Relaxed surfaces of MgCu2V2O8 (P-1)

Miller indices refer to the conventional cell with roughly a = 5.1 Å, b = 5.4 Å, c = 6.5 Å, alpha = 69.5°, beta = 87.9°, gamma = 68.8°. A slab's termination, or an adsorbate's site, needn't be the most stable one. Unless it was free, the lattice is the bulk crystal's, which may come from another functional.

A (11-1) slab (12 Cu, 6 Mg, 48 O and 12 V atoms), relaxed in r2SCAN+U with the first 30 atoms held:
78
Lattice="8.5688 0 0 1.3538 11.7882 0 0 0 24.4365" pbc="T T F"
O 4.932 1.94 9.116
O 5.609 7.834 9.116
O 5.319 4.888 9.735
O 5.996 10.782 9.735
O 7.195 0.278 10.296
O 7.872 6.172 10.296
O 0.545 2.246 10.454
O 3.141 3.485 10.523
O 1.222 8.14 10.454
O 3.818 9.379 10.523
Cu 3.688 5.385 10.601
Cu 4.365 11.279 10.601
V 4.481 2.339 10.752
V 5.158 8.233 10.752
Mg 6.834 4.552 10.969
Mg 7.511 10.446 10.969
V 8.51 0.871 11.185
V 9.187 6.765 11.185
Cu 1.412 3.719 11.336
Cu 2.089 9.614 11.336
O 1.959 5.619 11.415
O 2.636 11.513 11.415
O 3.878 0.964 11.483
O 4.555 6.858 11.483
O 5.797 2.932 11.641
O 6.474 8.826 11.641
O 8.349 4.216 12.202
O 9.026 10.11 12.202
O 8.06 1.27 12.821
O 8.737 7.164 12.821
O 2.105 5.79 5.839
O 2.771 11.682 5.837
O 4.663 3.922 7.194
O 5.339 9.817 7.194
O 5.783 0.02 7.363
V 1.098 0.078 7.368
O 6.462 5.914 7.362
V 1.777 5.973 7.369
O 8.224 1.1 7.535
O 8.902 6.995 7.529
O 2.125 1.396 8.056
Cu 0.546 2.73 8.108
O 1.742 4.321 8.132
V 5.921 4.531 8.092
O 2.802 7.29 8.062
Cu 1.223 8.623 8.108
O 2.419 10.215 8.132
V 6.597 10.425 8.092
Cu 6.534 1.517 8.216
Mg 3.29 2.949 8.162
Cu 7.212 7.411 8.214
Mg 3.967 8.843 8.165
O 7.255 3.377 8.411
O 7.931 9.271 8.408
O 6.412 5.724 13.522
O 7.09 11.619 13.527
Cu 6.457 1.69 13.726
Cu 7.135 7.583 13.725
Mg 1.131 0.261 13.775
Cu 3.876 0.477 13.83
V 7.746 4.571 13.845
O 3.357 4.782 13.806
Mg 1.808 6.155 13.776
Cu 4.553 6.372 13.827
V 8.423 10.464 13.845
O 4.033 10.676 13.807
O 2.296 1.814 13.875
O 2.974 7.707 13.877
O 4.766 2.105 14.408
O 5.443 8.001 14.399
V 3.323 3.129 14.568
O 7.206 3.189 14.576
V 4.001 9.023 14.568
O 7.884 9.081 14.577
O 9.002 5.184 14.744
O 9.68 11.076 14.743
O 2.996 3.31 16.098
O 3.681 9.203 16.1
